Relaxed surfaces of Lu5Sb2Te2 (I4/mmm)

Miller indices refer to the conventional cell with roughly a = 4.3 Å, c = 53.4 Å. A slab's termination, or an adsorbate's site, needn't be the most stable one. Unless it was free, the lattice is the bulk crystal's, which may come from another functional.

A (001) slab (10 Lu, 4 Sb and 4 Te atoms), relaxed in RPBE with the first 10 atoms held:
18
Lattice="4.3381 0 0 0 4.3381 0 0 0 39.4756" pbc="T T F"
Te 0 0 6.219
Lu 2.169 2.169 7.005
Lu 0 0 9.339
Sb 2.169 2.169 9.987
Lu 2.169 0 12.346
Lu 0 2.169 12.346
Sb 2.169 2.169 14.704
Lu 0 0 15.291
Lu 2.169 2.169 17.762
Te 0 0 18.321
Te 2.169 2.169 21.062
Lu 0 0 21.443
Lu 2.169 2.169 24.244
Sb 0 0 24.382
Sb 2.169 2.169 27.254
Lu 0 0 27.453
Lu 2.169 2.169 30.12
Te 0 0 30.7

A (001) slab with H added as an adsorbate (1 H, 20 Lu, 8 Sb and 8 Te atoms), relaxed in RPBE with the first 20 atoms held:
37
Lattice="4.3381 4.3381 0 -4.3381 4.3381 0 0 0 39.4756" pbc="T T F"
Te 0 0 6.219
Te 0 4.338 6.219
Lu -2.169 2.169 7.005
Lu 2.169 2.169 7.005
Lu 0 0 9.339
Lu 0 4.338 9.339
Sb -2.169 2.169 9.987
Sb 2.169 2.169 9.987
Lu 0 2.169 12.346
Lu -2.169 4.338 12.346
Lu 2.169 4.338 12.346
Lu 0 6.507 12.346
Sb -2.169 2.169 14.704
Sb 2.169 2.169 14.704
Lu 0 0 15.291
Lu 0 4.338 15.291
Lu -2.169 2.169 17.762
Lu 2.169 2.169 17.762
Te 0 0 18.321
Te 0 4.338 18.321
Te -2.169 2.169 21.081
Te 2.169 2.169 21.096
Lu 0 0 21.431
Lu 0 4.338 21.431
Lu -2.169 2.169 24.266
Lu 2.169 2.169 24.309
Sb 0 0 24.372
Sb 0 4.338 24.372
Sb -2.169 2.169 27.31
Lu 0 0 27.436
Sb 2.169 2.169 27.352
Lu 0 4.338 27.436
Lu -2.169 2.169 30.194
Lu 2.169 2.169 30.417
Te 0 0 30.634
Te 0 4.338 30.634
H 2.169 2.169 32.361

A (001) slab with H added as an adsorbate (1 H, 20 Lu, 8 Sb and 8 Te atoms), relaxed in RPBE with the first 16 atoms held:
37
Lattice="4.3381 4.3381 0 -4.3381 4.3381 0 0 0 39.4756" pbc="T T F"
Te 0 0 6.27
Te 0 4.338 6.27
Lu -2.169 2.169 6.838
Lu 2.169 2.169 6.838
Lu 0 0 9.526
Lu 0 4.338 9.526
Sb -2.169 2.169 9.702
Sb 2.169 2.169 9.702
Sb 0 0 12.608
Sb 0 4.338 12.608
Lu -2.169 2.169 12.7
Lu 2.169 2.169 12.7
Lu 0 0 15.548
Lu 0 4.338 15.548
Te -2.169 2.169 15.894
Te 2.169 2.169 15.894
Te -0.007 4.331 18.661
Te 4.332 4.332 18.661
Lu 2.163 2.163 19.214
Lu 2.163 6.501 19.215
Lu -0.005 4.333 21.689
Lu 4.331 4.331 21.689
Sb 2.162 2.162 22.273
Sb 2.164 6.502 22.274
Lu -0.006 2.163 24.637
Lu -2.175 4.332 24.637
Lu 2.163 4.332 24.638
Lu -0.006 6.501 24.638
Sb 2.163 2.163 27.017
Sb 2.163 6.501 26.995
Lu -0.006 4.332 27.562
Lu 4.332 4.332 27.562
Lu 2.163 6.501 29.994
Lu 2.163 2.163 30.206
Te -0.006 4.332 30.64
Te 4.332 4.332 30.64
H 2.163 2.163 32.142

A (001) slab with H added as an adsorbate (1 H, 20 Lu, 8 Sb and 8 Te atoms), relaxed in RPBE with the first 20 atoms held:
37
Lattice="4.3381 4.3381 0 -4.3381 4.3381 0 0 0 39.4756" pbc="T T F"
Te 0 0 6.219
Te 0 4.338 6.219
Lu -2.169 2.169 7.005
Lu 2.169 2.169 7.005
Lu 0 0 9.339
Lu 0 4.338 9.339
Sb -2.169 2.169 9.987
Sb 2.169 2.169 9.987
Lu 0 2.169 12.346
Lu -2.169 4.338 12.346
Lu 2.169 4.338 12.346
Lu 0 6.507 12.346
Sb -2.169 2.169 14.704
Sb 2.169 2.169 14.704
Lu 0 0 15.291
Lu 0 4.338 15.291
Lu -2.169 2.169 17.762
Lu 2.169 2.169 17.762
Te 0 0 18.321
Te 0 4.338 18.321
Te -2.169 6.502 21.065
Te 2.169 6.502 21.065
Lu 0 4.336 21.42
Lu 0 8.67 21.445
Lu -2.173 6.48 24.232
Lu 2.173 6.48 24.232
Sb 0 4.313 24.359
Sb 0 8.656 24.406
Sb -2.077 6.527 27.249
Sb 2.077 6.527 27.249
Lu 0 4.292 27.417
Lu 0 0.109 27.581
H 0 1.6 29.138
Lu -2.474 6.176 30.121
Lu 2.474 6.176 30.121
Te 0 4.226 30.689
Te 0 8.101 31

A (001) slab with CO added as an adsorbate (1 C, 20 Lu, 1 O, 8 Sb and 8 Te atoms), relaxed in RPBE with the first 16 atoms held:
38
Lattice="4.3381 4.3381 0 -4.3381 4.3381 0 0 0 39.4756" pbc="T T F"
Te 0 0 6.27
Te 0 4.338 6.27
Lu -2.169 2.169 6.838
Lu 2.169 2.169 6.838
Lu 0 0 9.526
Lu 0 4.338 9.526
Sb -2.169 2.169 9.702
Sb 2.169 2.169 9.702
Sb 0 0 12.608
Sb 0 4.338 12.608
Lu -2.169 2.169 12.7
Lu 2.169 2.169 12.7
Lu 0 0 15.548
Lu 0 4.338 15.548
Te -2.169 2.169 15.894
Te 2.169 2.169 15.894
Te 0 4.338 18.66
Te 4.337 4.337 18.66
Lu -2.169 2.169 19.208
Lu 2.168 2.167 19.207
Lu -0.001 4.336 21.691
Lu 0 8.675 21.691
Sb -2.17 6.505 22.264
Sb 2.168 6.505 22.267
Lu 0.001 2.168 24.623
Lu -2.17 4.338 24.623
Lu 2.168 4.335 24.623
Lu -0.002 6.505 24.623
Sb 2.168 2.167 26.961
Sb 2.168 6.505 26.958
Lu -0.001 4.336 27.613
Lu -0.001 8.674 27.613
Lu 2.167 2.167 30.044
Lu 2.167 6.506 29.951
Te -0.002 4.337 30.686
Te 4.335 4.337 30.686
C 2.164 2.168 32.428
O 2.162 2.168 33.582

A (001) slab with CO added as an adsorbate (1 C, 20 Lu, 1 O, 8 Sb and 8 Te atoms), relaxed in RPBE with the first 20 atoms held:
38
Lattice="4.3381 4.3381 0 -4.3381 4.3381 0 0 0 39.4756" pbc="T T F"
Te 0 0 6.219
Te 0 4.338 6.219
Lu -2.169 2.169 7.005
Lu 2.169 2.169 7.005
Lu 0 0 9.339
Lu 0 4.338 9.339
Sb -2.169 2.169 9.987
Sb 2.169 2.169 9.987
Lu 0 2.169 12.346
Lu -2.169 4.338 12.346
Lu 2.169 4.338 12.346
Lu 0 6.507 12.346
Sb -2.169 2.169 14.704
Sb 2.169 2.169 14.704
Lu 0 0 15.291
Lu 0 4.338 15.291
Lu -2.169 2.169 17.762
Lu 2.169 2.169 17.762
Te 0 0 18.321
Te 0 4.338 18.321
Te 2.167 2.168 21.075
Te 2.167 6.506 21.072
Lu -0.002 4.337 21.435
Lu 4.336 4.337 21.435
Lu 2.166 6.506 24.247
Lu 2.166 2.169 24.28
Sb -0.003 4.337 24.377
Sb 4.335 4.338 24.377
Sb 2.165 2.169 27.263
Sb 2.166 6.508 27.266
Lu -0.003 4.339 27.476
Lu 4.334 4.337 27.476
Lu 2.165 6.507 30.136
Lu 2.164 2.169 30.22
Te -0.005 4.338 30.653
Te 4.333 4.338 30.653
C 2.167 2.179 32.633
O 2.17 2.186 33.787

A (001) slab (20 Lu, 8 Sb and 8 Te atoms), relaxed in RPBE with the first 16 atoms held:
36
Lattice="4.3381 4.3381 0 -4.3381 4.3381 0 0 0 39.4756" pbc="T T F"
Te 0 0 6.27
Te 0 4.338 6.27
Lu -2.169 2.169 6.838
Lu 2.169 2.169 6.838
Lu 0 0 9.526
Lu 0 4.338 9.526
Sb -2.169 2.169 9.702
Sb 2.169 2.169 9.702
Sb 0 0 12.608
Sb 0 4.338 12.608
Lu -2.169 2.169 12.7
Lu 2.169 2.169 12.7
Lu 0 0 15.548
Lu 0 4.338 15.548
Te -2.169 2.169 15.894
Te 2.169 2.169 15.894
Te 0.001 0.002 18.657
Te 0.001 4.339 18.657
Lu -2.168 2.171 19.258
Lu 2.17 2.171 19.258
Lu 0.001 0.002 21.684
Lu 0.002 4.34 21.683
Sb -2.167 2.171 22.325
Sb 2.17 2.171 22.325
Lu 0.002 2.645 24.691
Lu -2.641 4.34 24.691
Lu 2.644 4.34 24.691
Lu 0.002 6.036 24.691
Sb -2.167 2.172 27.032
Sb 2.171 2.171 27.032
Lu 0.002 0.002 27.742
Lu 0.002 4.341 27.742
Lu -2.167 2.172 30.029
Lu 2.171 2.172 30.029
Te 0.002 0.003 30.85
Te 0.002 4.341 30.85
